Relaxed structures from a DFT study of a free-standing (111) film of 5 cation layers cut from polar orthorhombic (Pca21) ZrO2; polar axis c, with 6 H2O taken up on each face per 46 Å² cell

They can include metastable forms, forms that only their symmetry keeps from distorting, and reference structures, such as a clean host or a free molecule. Many lattices were held, and may come from another functional. Learned potentials proposed many of the starting structures, and made any amorphous part.

A film (24 H, 52 O and 20 Zr atoms), relaxed in r2SCAN+rVV10:
96
Lattice="7.1749 0 0 3.5716 6.3778 0 0 0 35.2" pbc="T T F"
H 0.518 0.267 7.02
O 7.225 0.276 7.858
O 3.238 0.644 8.214
H 3.532 5.697 8.197
H 2.475 1.214 8.387
H 3.994 1.211 8.451
H 6.252 1.445 8.651
H 4.169 3.876 8.894
O 3.435 4.466 9.106
H 6.476 5.144 9.056
O 5.593 1.947 9.185
H 5.929 2.892 9.246
H 2.275 3.388 9.152
O 1.531 2.731 9.346
H 7.879 3.269 9.269
H 0.887 0.316 9.505
H 8.577 5.875 9.507
O 6.546 4.351 9.613
O 1.042 0.177 10.454
O 8.763 5.867 10.452
O 3.682 2.618 10.967
Zr 3.513 4.793 11.286
Zr 1.87 1.806 11.524
O 6.982 2.55 11.548
Zr 5.295 1.44 11.569
Zr 7.158 4.661 11.661
O 3.404 0.306 12.174
O 9.039 3.868 12.19
O 5.181 4.537 12.318
O 6.49 0.016 12.593
O 1.596 1.552 13.515
O 4.771 2.046 13.473
O 7.217 4.606 13.836
Zr 3.479 0.49 14.367
Zr 5.38 3.74 14.473
O 3.395 4.495 14.467
Zr 7.151 0.276 14.586
Zr 8.852 3.439 14.579
O 6.972 2.302 15.177
O 5.416 5.846 15.163
O 5.191 0.054 15.29
O 2.951 2.073 15.612
O 5.16 3.55 16.506
O 8.307 4.051 16.451
O 7.212 0.225 16.804
Zr 7.045 2.481 17.338
O 3.391 0.123 17.427
Zr 5.238 5.44 17.54
Zr 8.957 5.741 17.467
Zr 3.578 2.298 17.612
O 5.423 1.459 18.153
O 3.355 4.311 18.166
O 1.592 2.058 18.266
O 6.52 4.08 18.588
O 4.673 6.053 19.427
O 8.751 5.563 19.51
O 3.621 2.249 19.794
Zr 1.782 1.372 20.402
O 6.964 2.12 20.392
Zr 3.44 4.506 20.366
Zr 5.245 1.075 20.56
Zr 7.139 4.278 20.568
O 8.977 3.451 21.126
O 6.897 6.31 21.052
O 5.17 4.05 21.269
O 10.07 6.089 21.643
O 4.602 1.677 22.419
O 1.606 1.174 22.457
O 7.228 4.327 22.777
Zr 3.367 0.084 23.182
O 3.28 4.099 23.433
Zr 8.75 3.017 23.495
Zr 5.345 3.399 23.462
Zr 10.678 6.323 23.658
O 6.859 1.981 23.895
O 5.341 5.49 24.009
O 8.648 6.128 24.336
O 2.842 1.602 24.642
H 8.51 5.335 24.941
H 3.589 2.081 25.082
O 8.296 3.814 25.399
O 4.966 3.075 25.474
H 7.425 3.569 25.742
O 3.579 6.105 25.896
H 4.429 3.719 25.958
H 2.558 0.728 26.121
H 6.432 0.162 26.419
H 4.418 6.264 26.395
H 5.213 1.772 26.646
H 2.107 3.467 26.756
O 2.395 0.393 27.031
O 5.336 0.97 27.205
H 4.447 0.588 27.279
H 2.326 1.238 27.517
O 2.691 3.121 27.473
H 2.653 3.77 28.18

A film (24 H, 52 O and 20 Zr atoms), relaxed in r2SCAN+rVV10:
96
Lattice="7.1749 0 0 3.5716 6.3778 0 0 0 35.1" pbc="T T F"
H 0.377 0.253 6.985
H 8.357 6.373 7.358
O 6.817 0.137 7.593
O 3.942 0.096 7.829
H 3.362 5.629 8.099
H 4.021 0.985 8.208
H 6.205 1.427 8.624
H 4.192 3.891 8.826
H 6.602 5.035 8.91
O 3.446 4.464 9.041
H 2.269 3.306 9.072
O 5.579 1.961 9.162
H 5.955 2.895 9.219
H 7.885 3.253 9.245
O 1.518 2.682 9.288
H 0.907 0.336 9.426
H 8.494 5.916 9.461
O 6.563 4.314 9.555
O 1.07 0.164 10.361
O 8.744 5.869 10.398
O 3.666 2.611 10.912
Zr 3.503 4.788 11.211
Zr 5.286 1.438 11.512
Zr 1.858 1.802 11.465
O 6.978 2.545 11.499
Zr 7.155 4.66 11.605
O 3.392 0.304 12.123
O 9.034 3.869 12.13
O 5.171 4.53 12.243
O 6.506 0.018 12.519
O 4.767 2.042 13.417
O 1.592 1.556 13.462
O 7.207 4.603 13.775
Zr 3.471 0.492 14.314
Zr 5.37 3.739 14.414
O 3.389 4.494 14.404
Zr 7.145 0.276 14.522
Zr 8.845 3.441 14.519
O 6.965 2.301 15.119
O 5.407 5.845 15.101
O 5.187 0.047 15.225
O 2.947 2.076 15.556
O 5.155 3.551 16.447
O 8.303 4.049 16.394
O 7.206 0.222 16.744
Zr 7.04 2.479 17.276
O 3.387 0.12 17.361
Zr 8.952 5.74 17.41
Zr 5.232 5.439 17.484
Zr 3.572 2.297 17.555
O 5.417 1.458 18.093
O 3.35 4.308 18.111
O 1.586 2.053 18.208
O 6.516 4.077 18.53
O 4.669 6.05 19.371
O 8.745 5.562 19.452
O 3.615 2.243 19.737
Zr 1.777 1.369 20.347
O 6.958 2.116 20.337
Zr 3.435 4.503 20.309
Zr 5.239 1.072 20.506
Zr 7.134 4.273 20.51
O 6.892 6.305 20.996
O 8.972 3.448 21.069
O 5.164 4.045 21.212
O 10.065 6.085 21.587
O 1.601 1.171 22.401
O 4.596 1.672 22.364
O 7.222 4.322 22.72
Zr 3.361 0.078 23.125
Zr 8.744 3.012 23.44
Zr 5.34 3.394 23.405
O 3.274 4.093 23.376
Zr 10.672 6.317 23.602
O 6.853 1.975 23.84
O 5.335 5.485 23.952
O 8.642 6.123 24.278
O 2.836 1.597 24.585
H 8.503 5.33 24.884
H 3.584 2.075 25.025
O 8.287 3.81 25.343
O 4.96 3.07 25.416
H 7.416 3.565 25.686
O 3.57 6.1 25.84
H 4.421 3.713 25.9
H 2.547 0.725 26.061
H 4.409 6.261 26.338
H 6.422 0.157 26.361
H 5.205 1.768 26.585
H 2.1 3.465 26.694
O 2.384 0.392 26.971
O 5.326 0.966 27.144
H 4.437 0.585 27.218
O 2.689 3.119 27.409
H 2.316 1.236 27.457
H 2.654 3.769 28.115

A film (24 H, 52 O and 20 Zr atoms), relaxed in r2SCAN+rVV10:
96
Lattice="7.1749 0 0 3.5716 6.3778 0 0 0 35.1" pbc="T T F"
H 0.394 0.272 7.003
H 4.805 0.019 7.384
O 6.834 0.156 7.61
O 3.963 0.12 7.858
H 3.381 5.651 8.119
H 4.045 1.009 8.238
H 6.228 1.448 8.647
H 4.216 3.915 8.851
H 6.626 5.057 8.933
H 2.292 3.327 9.096
O 3.469 4.486 9.065
O 5.603 1.982 9.186
H 5.978 2.916 9.242
O 1.54 2.704 9.314
H 7.907 3.275 9.269
H 0.932 0.354 9.45
H 8.514 5.939 9.486
O 6.586 4.335 9.577
O 1.092 0.184 10.386
O 8.764 5.891 10.423
O 3.687 2.631 10.937
Zr 3.522 4.808 11.235
Zr 5.308 1.458 11.539
Zr 1.879 1.824 11.49
O 6.999 2.565 11.523
Zr 7.174 4.68 11.629
O 3.413 0.324 12.149
O 9.053 3.891 12.154
O 5.191 4.549 12.267
O 6.528 0.039 12.545
O 4.788 2.062 13.443
O 1.612 1.578 13.487
O 7.226 4.622 13.801
Zr 3.49 0.511 14.337
Zr 5.389 3.759 14.441
O 3.408 4.514 14.43
Zr 7.164 0.297 14.55
Zr 8.864 3.461 14.546
O 6.984 2.32 15.148
O 5.425 5.867 15.126
O 5.206 0.065 15.25
O 2.968 2.096 15.58
O 8.324 4.067 16.422
O 5.174 3.573 16.474
O 7.224 0.24 16.772
Zr 7.058 2.5 17.307
O 3.406 0.139 17.384
Zr 8.97 5.759 17.434
Zr 5.253 5.459 17.514
Zr 3.586 2.313 17.578
O 5.433 1.478 18.12
O 3.367 4.325 18.137
O 1.603 2.068 18.235
O 6.535 4.096 18.562
O 4.692 6.065 19.399
O 8.758 5.583 19.475
O 3.629 2.257 19.761
Zr 3.452 4.512 20.323
Zr 1.791 1.386 20.385
O 6.973 2.132 20.37
Zr 5.25 1.091 20.523
Zr 7.152 4.296 20.548
O 6.908 6.322 21.043
O 8.991 3.469 21.087
O 5.179 4.052 21.236
O 10.088 6.102 21.595
O 1.616 1.2 22.439
O 4.618 1.684 22.389
O 7.25 4.341 22.762
Zr 3.39 0.103 23.187
Zr 5.35 3.406 23.419
O 3.284 4.121 23.408
Zr 8.762 3.034 23.504
Zr 10.697 6.347 23.579
O 6.855 1.997 23.881
O 5.345 5.493 23.921
O 8.691 6.162 24.341
O 2.81 1.606 24.618
H 8.572 5.366 24.948
H 3.494 1.986 25.199
O 8.306 3.83 25.404
O 5.011 3.202 25.468
H 7.37 3.775 25.646
H 4.494 3.931 25.838
O 3.773 6.163 25.843
H 4.68 6.377 26.112
H 6.742 0.368 26.383
H 5.534 2.053 26.531
H 8.621 2.749 26.839
O 5.796 1.329 27.163
O 3.216 0.156 27.334
H 4.952 0.864 27.339
H 2.58 0.896 27.505
O 1.426 2.145 27.613
H 7.665 1.926 27.734
H 6.711 5.954 28.097

A film (24 H, 52 O and 20 Zr atoms), relaxed in r2SCAN+rVV10:
96
Lattice="7.1749 0 0 3.5716 6.3778 0 0 0 34.8" pbc="T T F"
H 0.636 0.284 7.002
O 7.244 0.279 7.777
H 3.554 5.7 8.114
O 3.229 0.659 8.152
H 2.485 1.246 8.355
H 4.004 1.209 8.364
H 6.269 1.451 8.573
H 4.172 3.872 8.821
O 3.442 4.467 9.032
H 6.474 5.149 8.984
O 5.605 1.946 9.106
H 2.282 3.398 9.08
H 5.935 2.893 9.168
H 7.885 3.272 9.192
O 1.538 2.738 9.274
H 0.874 0.321 9.434
H 8.584 5.874 9.432
O 6.55 4.354 9.537
O 1.045 0.18 10.382
O 8.769 5.867 10.377
O 3.69 2.619 10.891
Zr 3.521 4.793 11.212
Zr 1.878 1.806 11.45
Zr 5.302 1.439 11.493
O 6.988 2.551 11.473
Zr 7.166 4.66 11.584
O 3.41 0.306 12.097
O 9.047 3.867 12.115
O 5.188 4.539 12.244
O 6.494 0.016 12.519
O 1.603 1.552 13.44
O 4.776 2.047 13.396
O 7.224 4.607 13.759
Zr 3.487 0.49 14.29
Zr 5.387 3.74 14.397
O 3.402 4.494 14.392
Zr 7.158 0.275 14.512
Zr 8.859 3.439 14.504
O 6.979 2.302 15.101
O 5.424 5.845 15.089
O 5.197 0.056 15.216
O 2.957 2.072 15.537
O 5.167 3.548 16.43
O 8.313 4.052 16.375
O 7.219 0.225 16.728
Zr 7.052 2.481 17.263
O 3.398 0.123 17.355
Zr 8.964 5.741 17.394
Zr 3.586 2.297 17.536
Zr 5.246 5.438 17.465
O 5.431 1.457 18.078
O 3.361 4.31 18.089
O 1.599 2.059 18.19
O 6.526 4.079 18.514
O 8.761 5.558 19.438
O 4.674 6.053 19.351
O 3.63 2.25 19.715
Zr 1.793 1.367 20.323
O 6.972 2.119 20.321
Zr 3.446 4.506 20.288
Zr 5.252 1.074 20.492
Zr 7.151 4.277 20.497
O 6.906 6.31 20.971
O 8.99 3.443 21.064
O 5.176 4.05 21.19
O 10.066 6.083 21.58
O 4.589 1.686 22.341
O 1.605 1.149 22.372
O 7.239 4.345 22.696
Zr 3.374 0.089 23.111
Zr 8.753 3.004 23.401
Zr 5.342 3.412 23.382
O 3.287 4.109 23.387
Zr 10.691 6.321 23.594
O 6.865 1.995 23.776
O 5.353 5.481 23.952
O 8.66 6.162 24.294
O 2.806 1.598 24.556
H 8.52 5.344 24.87
H 3.563 2.098 24.986
O 8.292 3.826 25.289
O 4.911 2.914 25.366
H 5.48 2.19 25.655
H 7.431 3.622 25.673
O 3.634 6.301 25.832
H 2.701 0.688 26.069
H 4.475 6.282 26.336
H 10.038 6.242 26.479
H 2.176 3.387 26.583
O 2.611 0.347 26.984
H 3.639 3.324 26.995
O 2.747 3.24 27.371
H 7.977 6.113 27.411
H 2.568 1.186 27.481
O 8.931 6.002 27.588
H 9.089 5.067 27.798

A film (24 H, 52 O and 20 Zr atoms), relaxed in r2SCAN+rVV10:
96
Lattice="7.1749 0 0 3.5716 6.3778 0 0 0 35" pbc="T T F"
H 0.521 0.258 7.002
O 7.253 0.272 7.853
O 3.268 0.639 8.209
H 3.558 5.693 8.193
H 2.5 1.206 8.373
H 4.019 1.21 8.451
H 6.277 1.439 8.644
H 4.198 3.874 8.891
H 6.503 5.141 9.05
H 2.302 3.383 9.147
O 3.462 4.462 9.103
O 5.619 1.943 9.179
H 5.956 2.888 9.239
O 1.558 2.726 9.34
H 7.907 3.263 9.263
H 0.92 0.31 9.501
H 8.604 5.873 9.501
O 6.572 4.348 9.607
O 8.788 5.864 10.447
O 1.07 0.173 10.451
O 3.709 2.614 10.965
Zr 3.539 4.788 11.282
Zr 1.896 1.803 11.52
O 7.008 2.546 11.541
Zr 5.322 1.435 11.565
Zr 7.182 4.657 11.654
O 3.43 0.302 12.172
O 9.063 3.865 12.184
O 5.206 4.531 12.314
O 6.518 0.012 12.588
O 1.622 1.551 13.512
O 4.801 2.04 13.47
O 7.241 4.599 13.832
Zr 3.505 0.486 14.364
Zr 5.404 3.736 14.471
O 3.421 4.49 14.46
Zr 7.174 0.271 14.582
Zr 8.877 3.436 14.574
O 6.997 2.297 15.178
O 5.439 5.844 15.159
O 5.216 0.045 15.286
O 2.982 2.071 15.607
O 8.339 4.043 16.45
O 5.185 3.551 16.506
O 7.233 0.216 16.803
Zr 7.068 2.476 17.336
O 3.416 0.118 17.422
Zr 5.261 5.438 17.541
Zr 8.979 5.735 17.468
Zr 3.6 2.298 17.609
O 5.443 1.458 18.149
O 3.378 4.305 18.175
O 1.615 2.041 18.256
O 6.56 4.082 18.583
O 4.7 6.04 19.43
O 8.78 5.563 19.512
O 3.639 2.246 19.792
Zr 1.804 1.363 20.393
O 6.987 2.117 20.38
Zr 3.461 4.505 20.382
Zr 5.264 1.08 20.558
Zr 7.169 4.281 20.562
O 8.993 3.442 21.125
O 6.924 6.305 21.055
O 5.21 4.036 21.253
O 10.093 6.104 21.638
O 1.613 1.146 22.439
O 4.613 1.679 22.416
O 7.264 4.347 22.802
Zr 3.39 0.091 23.195
Zr 5.359 3.41 23.437
O 3.313 4.113 23.353
Zr 8.774 3.006 23.473
Zr 10.713 6.337 23.642
O 6.89 2.01 23.886
O 5.358 5.476 24.032
O 8.688 6.169 24.351
O 2.778 1.585 24.624
H 8.611 5.318 24.913
H 3.532 2.127 25.037
O 4.775 2.928 25.374
O 8.522 3.864 25.403
H 5.233 2.187 25.808
O 3.636 6.244 25.921
H 2.131 3.754 25.955
H 2.689 0.665 26.157
H 0.902 0.01 26.413
H 6.515 0.266 26.458
H 5.686 3.863 26.602
H 7.215 3.929 26.598
O 2.605 0.369 27.085
H 6.327 5.759 27.109
O 6.438 4.121 27.17
H 4.335 0.824 27.438
O 5.298 1.024 27.367
H 5.502 1.722 27.998

A film (24 H, 52 O and 20 Zr atoms), relaxed in r2SCAN+rVV10:
96
Lattice="7.1749 0 0 3.5716 6.3778 0 0 0 34.8" pbc="T T F"
H 3.98 0.221 7.003
H 1.017 0.514 7.35
O 7.269 0.328 7.562
O 3.468 0.385 7.802
H 3.617 5.774 7.948
H 3.94 1.126 8.228
H 6.279 1.426 8.464
H 4.156 3.896 8.681
H 2.246 3.353 8.938
O 3.434 4.498 8.894
H 6.453 5.097 8.856
O 5.584 1.909 8.975
H 5.901 2.859 9.049
H 7.858 3.284 9.111
O 8.674 2.729 9.173
H 0.826 0.382 9.341
H 8.562 5.865 9.308
O 6.511 4.32 9.431
O 1.063 0.171 10.257
O 8.742 5.854 10.256
O 3.679 2.606 10.746
Zr 3.508 4.783 11.067
Zr 1.869 1.807 11.326
Zr 5.288 1.428 11.378
O 6.974 2.538 11.357
Zr 7.15 4.649 11.471
O 3.395 0.299 11.978
O 9.04 3.861 11.995
O 5.167 4.529 12.118
O 6.482 0.005 12.391
O 1.589 1.546 13.319
O 4.756 2.042 13.272
O 7.208 4.597 13.636
Zr 3.47 0.483 14.17
Zr 5.369 3.733 14.278
O 3.387 4.489 14.279
Zr 7.144 0.268 14.385
Zr 8.844 3.431 14.382
O 6.962 2.294 14.978
O 5.409 5.838 14.965
O 5.183 0.049 15.09
O 2.944 2.066 15.414
O 5.154 3.543 16.31
O 8.296 4.046 16.253
O 7.206 0.217 16.605
Zr 7.038 2.474 17.141
O 3.385 0.116 17.227
Zr 5.233 5.432 17.343
Zr 8.951 5.735 17.271
Zr 3.572 2.289 17.412
O 5.416 1.451 17.954
O 3.346 4.303 17.965
O 1.585 2.051 18.066
O 6.513 4.072 18.395
O 4.667 6.043 19.229
O 8.745 5.554 19.314
O 3.613 2.241 19.593
Zr 1.777 1.361 20.205
O 6.956 2.109 20.2
Zr 3.432 4.494 20.156
Zr 5.232 1.067 20.374
Zr 7.133 4.271 20.379
O 8.974 3.446 20.942
O 6.891 6.296 20.863
O 5.159 4.036 21.07
O 10.064 6.072 21.445
O 1.598 1.158 22.245
O 4.574 1.671 22.221
O 7.207 4.323 22.594
Zr 3.346 0.076 23.014
Zr 8.746 3.001 23.298
Zr 5.32 3.397 23.255
O 3.283 4.086 23.271
Zr 10.674 6.323 23.44
O 6.835 1.972 23.643
O 5.309 5.465 23.809
O 8.647 6.12 24.131
O 2.743 1.566 24.415
H 8.537 5.307 24.722
O 8.352 3.805 25.212
H 2.978 1.746 25.348
O 5.349 3.248 25.379
H 7.447 3.629 25.506
H 5.694 2.372 25.6
O 3.55 6.315 25.706
H 4.346 6.071 26.233
H 6.364 0.082 26.277
H 3.909 3.166 26.328
H 5.682 4.535 26.349
H 2.374 3.212 26.497
O 3.174 2.771 26.85
O 5.818 5.368 26.881
H 7.697 6.11 26.937
O 4.817 0.384 27.136
H 4.302 1.201 27.245
H 5.671 5.109 27.797
